Relaxed structures: P63mc CdS(10-10) on P4/nmm AgLaOS(001)

3 cells of CdS(10-10) on 5 of AgLaOS(001), with [1-210] along [100]; the film is strained by −0.1% and −2.3% in the plane and +1.7% along its normal. The learned potential PET-MAD placed the film on the substrate, for up to three pairs of terminations. DFT then relaxed up to 6 Å on each side of the interface, with the rest of the substrate held and the rest of the film rigid, and the same atoms of each slab alone.

The interface (20 Ag, 36 Cd, 20 La, 20 O and 56 S atoms), relaxed in r2SCAN+rVV10:
152
Lattice="4.0521 0 0 0 20.2606 0 0 0 51.84" pbc="T T F"
Ag 0.002 4.048 6.658
Ag 0.002 8.1 6.658
Ag 0.002 12.152 6.658
Ag 0.002 16.204 6.658
Ag 0.002 20.257 6.658
S 4.042 2.021 7.861
S 4.042 6.073 7.861
S 4.042 10.125 7.861
S 4.042 14.177 7.861
S 4.042 18.229 7.861
La 2.024 -0.001 9.51
La 2.024 4.052 9.51
La 2.024 8.104 9.51
La 2.024 12.156 9.51
La 2.024 16.208 9.51
O 4.051 -0.001 10.701
O 2.026 2.026 10.727
O 4.051 4.051 10.701
O 2.026 6.078 10.727
O 4.051 8.103 10.701
O 2.026 10.13 10.727
O 4.051 12.155 10.701
O 2.026 14.182 10.727
O 4.051 16.208 10.701
O 2.026 18.234 10.727
La 0 2.026 11.956
La 0 6.078 11.956
La 0 10.13 11.956
La 0 14.182 11.956
La 0 18.235 11.956
S 2.026 0 13.491
S 2.026 4.052 13.491
S 2.026 8.104 13.491
S 2.026 12.156 13.491
S 2.026 16.209 13.491
Ag 0 0 15.229
Ag 2.026 2.026 15.229
Ag 0 4.052 15.229
Ag 2.026 6.078 15.229
Ag 0 8.104 15.229
Ag 2.026 10.13 15.229
Ag 0 12.156 15.229
Ag 2.026 14.182 15.229
Ag 0 16.209 15.229
Ag 2.026 18.235 15.229
S 0 2.026 16.967
S 0 6.078 16.967
S 0 10.13 16.967
S 0 14.182 16.967
S 0 18.235 16.967
La 2.026 0 18.503
La 2.026 4.052 18.503
La 2.026 8.104 18.503
La 2.026 12.156 18.503
La 2.026 16.209 18.503
O 0 12.147 19.645
O 0.009 -0.001 19.692
O 2.038 2.04 19.712
O 0.011 4.068 19.729
O 2.028 10.085 19.718
O 2.008 14.218 19.702
O 2.036 6.077 19.816
O 4.05 8.075 19.807
O 4.035 16.231 19.779
O 2.031 18.226 19.78
La 4.025 14.158 20.94
La 0.017 2.008 20.969
La 0.02 6.022 20.982
La 0.016 10.183 20.952
La 0.021 18.283 20.974
S 2.045 12.212 22.21
S 2.067 0.018 22.441
S 2.105 3.925 22.637
S 1.597 8.431 23.147
S 1.303 15.973 23.074
Ag 2.094 6.106 23.765
Ag 2.128 18.222 23.787
Ag 2.108 1.879 24.027
Ag 2.611 10.645 24.024
Ag 1.139 13.659 24.104
Cd 0.442 9.036 25.377
Cd 0.182 16.074 25.438
S 0.107 5.469 25.597
S 0.23 11.82 25.621
S 0.014 18.634 25.602
Cd 0.09 3.04 25.779
S 2.115 1.772 26.713
S 2.258 15.234 26.821
S 2.463 8.614 26.892
Cd 2.305 12.697 26.911
Cd 2.047 19.39 26.863
Cd 2.133 6.126 27
Cd 2.208 2.563 29.212
Cd 2.214 16.09 29.195
S 2.205 5.094 29.279
Cd 2.208 9.394 29.264
S 2.206 11.905 29.291
S 2.198 18.653 29.269
S 0.184 1.776 30.501
Cd 0.183 5.98 30.5
S 0.184 8.53 30.501
Cd 0.183 12.733 30.5
S 0.184 15.283 30.501
Cd 0.183 19.487 30.5
Cd 0.184 2.602 32.89
S 0.184 5.153 32.89
Cd 0.184 9.355 32.89
S 0.184 11.907 32.89
Cd 0.184 16.109 32.89
S 0.184 18.66 32.89
S 2.21 1.776 34.154
Cd 2.209 5.98 34.154
S 2.21 8.53 34.154
Cd 2.209 12.733 34.154
S 2.21 15.283 34.154
Cd 2.209 19.487 34.154
Cd 2.21 2.602 36.544
S 2.21 5.153 36.543
Cd 2.21 9.355 36.544
S 2.21 11.907 36.543
Cd 2.21 16.109 36.544
S 2.21 18.66 36.543
S 0.184 1.776 37.808
Cd 0.183 5.98 37.807
S 0.184 8.53 37.808
Cd 0.183 12.733 37.807
S 0.184 15.283 37.808
Cd 0.183 19.487 37.807
Cd 0.184 2.602 40.197
S 0.184 5.153 40.197
Cd 0.184 9.355 40.197
S 0.184 11.907 40.197
Cd 0.184 16.109 40.197
S 0.184 18.66 40.197
Cd 2.21 6.057 41.376
Cd 2.21 12.811 41.376
Cd 2.21 19.564 41.376
S 2.21 1.835 41.501
S 2.21 8.589 41.501
S 2.21 15.342 41.501
S 2.211 5.233 43.79
S 2.211 11.986 43.79
S 2.211 18.74 43.79
Cd 2.213 2.655 43.965
Cd 2.213 9.408 43.965
Cd 2.213 16.162 43.965
Cd 0.184 6.489 44.48
Cd 0.184 13.242 44.48
Cd 0.184 19.996 44.48
S 0.187 1.998 45.276
S 0.187 8.751 45.276
S 0.187 15.505 45.276

The strained slab of P63mc CdS(10-10) alone (36 Cd and 36 S atoms), relaxed in r2SCAN+rVV10:
72
Lattice="4.0521 0 0 0 20.2606 0 0 0 33.6" pbc="T T F"
S 0.207 5.343 6.878
S 0.207 12.097 6.877
S 0.207 18.849 6.874
Cd 0.204 3.079 7.669
Cd 0.205 9.833 7.669
Cd 0.205 16.585 7.667
Cd 2.233 5.999 8.184
Cd 2.234 12.752 8.185
Cd 2.234 19.504 8.182
S 2.231 1.822 8.363
S 2.232 8.576 8.361
S 2.231 15.328 8.361
S 2.23 5.177 10.646
S 2.23 11.93 10.647
S 2.23 18.684 10.646
Cd 2.23 2.647 10.772
Cd 2.23 9.401 10.772
Cd 2.23 16.154 10.771
S 0.204 1.743 11.951
Cd 0.204 5.947 11.95
S 0.204 8.497 11.951
Cd 0.204 12.7 11.95
S 0.204 15.25 11.951
Cd 0.204 19.454 11.95
Cd 0.205 2.569 14.34
S 0.204 5.12 14.339
Cd 0.205 9.322 14.34
S 0.204 11.874 14.339
Cd 0.205 16.076 14.34
S 0.204 18.627 14.339
S 2.231 1.743 15.604
Cd 2.23 5.947 15.604
S 2.231 8.497 15.604
Cd 2.23 12.7 15.604
S 2.231 15.25 15.604
Cd 2.23 19.454 15.604
Cd 2.231 2.569 17.993
S 2.231 5.12 17.993
Cd 2.231 9.322 17.993
S 2.231 11.874 17.993
Cd 2.231 16.076 17.993
S 2.231 18.627 17.993
S 0.204 1.743 19.258
Cd 0.204 5.947 19.257
S 0.204 8.497 19.258
Cd 0.204 12.7 19.257
S 0.204 15.25 19.258
Cd 0.204 19.454 19.257
Cd 0.205 2.569 21.647
S 0.204 5.12 21.647
Cd 0.205 9.322 21.647
S 0.204 11.874 21.647
Cd 0.205 16.076 21.647
S 0.204 18.627 21.647
Cd 2.231 6.024 22.826
Cd 2.231 12.777 22.826
Cd 2.231 19.531 22.826
S 2.231 1.802 22.951
S 2.231 8.556 22.951
S 2.231 15.309 22.951
S 2.232 5.199 25.24
S 2.232 11.953 25.24
S 2.232 18.707 25.24
Cd 2.234 2.622 25.415
Cd 2.234 9.375 25.415
Cd 2.234 16.129 25.415
Cd 0.205 6.456 25.93
Cd 0.205 13.209 25.93
Cd 0.205 19.963 25.93
S 0.207 1.965 26.726
S 0.207 8.718 26.726
S 0.207 15.472 26.726
